Relaxed point defects in Pd6B (C2/c)

Each is one defect in a periodic cell, named by the atoms that it adds and removes. Nearby atoms may have rearranged, and its site needn't be the most stable one. Unless it was free, the lattice is the bulk crystal's, which may come from another functional.

One interstitial F atom (B10FPd60), relaxed in r2SCAN with the lattice free:
71
Lattice="0.0189 8.6071 -0.0216 0.8772 12.889 9.3029 11.4866 -25.7723 -9.2575" pbc="T T T"
B 11.08 -20.805 -6.99
B 8.631 -16.492 -6.954
Pd 10.073 -10.73 -5.944
Pd 7.787 -15.017 -5.774
Pd 10.272 -13.629 -5.776
Pd 7.797 -12.211 -5.769
Pd 7.747 -9.31 -5.798
Pd 10.307 -16.494 -5.749
Pd 11.124 -15.045 -3.481
Pd 8.57 -13.614 -3.477
Pd 8.669 -10.755 -3.516
Pd 6.14 -9.309 -3.505
Pd 8.607 -7.814 -3.498
Pd 6.186 -6.453 -3.515
Pd 6.205 -3.525 -3.507
Pd 11.047 -12.257 -3.381
Pd 11.012 -9.115 -3.323
B 7.821 -9.303 -2.311
B 5.379 -4.984 -2.31
B 10.241 -13.65 -2.217
Pd 2.042 -2.155 -1.157
Pd 4.532 2.151 -1.165
Pd 11.991 -13.61 -1.079
Pd 11.927 -10.763 -1.134
Pd 9.474 -9.329 -1.08
Pd 6.968 -7.848 -1.122
Pd 11.954 -7.798 -1.063
Pd 9.44 -6.515 -1.118
Pd 7.048 -5.012 -1.112
Pd 4.537 -3.52 -1.142
Pd 9.438 -3.533 -1.099
Pd 6.994 -2.165 -1.143
Pd 4.581 -0.701 -1.149
Pd 2.073 0.754 -1.107
Pd 2.138 3.641 -1.132
Pd 10.249 -7.923 1.142
Pd 10.315 -5.036 1.117
Pd 2.949 -0.749 1.11
Pd 5.34 0.73 1.123
Pd 2.948 2.233 1.129
Pd 0.434 3.516 1.073
Pd 5.419 3.566 1.133
Pd 2.913 5.047 1.091
Pd 0.46 6.481 1.145
Pd 0.397 9.328 1.09
Pd 7.855 -6.433 1.175
Pd 7.807 -3.581 1.16
Pd 5.394 -2.117 1.153
Pd 10.346 -2.127 1.167
Pd 7.851 -0.763 1.153
B 2.146 9.368 2.228
B 7.009 0.701 2.321
B 4.567 5.021 2.322
Pd 1.375 4.833 3.333
Pd 1.34 7.975 3.391
Pd 6.183 -0.757 3.517
Pd 6.202 2.171 3.526
Pd 3.78 3.531 3.508
Pd 6.247 5.027 3.516
Pd 3.718 6.473 3.526
Pd 3.817 9.332 3.488
Pd 1.263 10.763 3.492
F 0.441 6.442 4.645
Pd 4.641 5.028 5.808
Pd 4.59 7.929 5.779
Pd 2.115 9.347 5.786
Pd 4.601 10.735 5.784
Pd 2.081 12.212 5.759
Pd 2.315 6.448 5.954
B 3.756 12.209 6.964
B 1.308 16.523 7
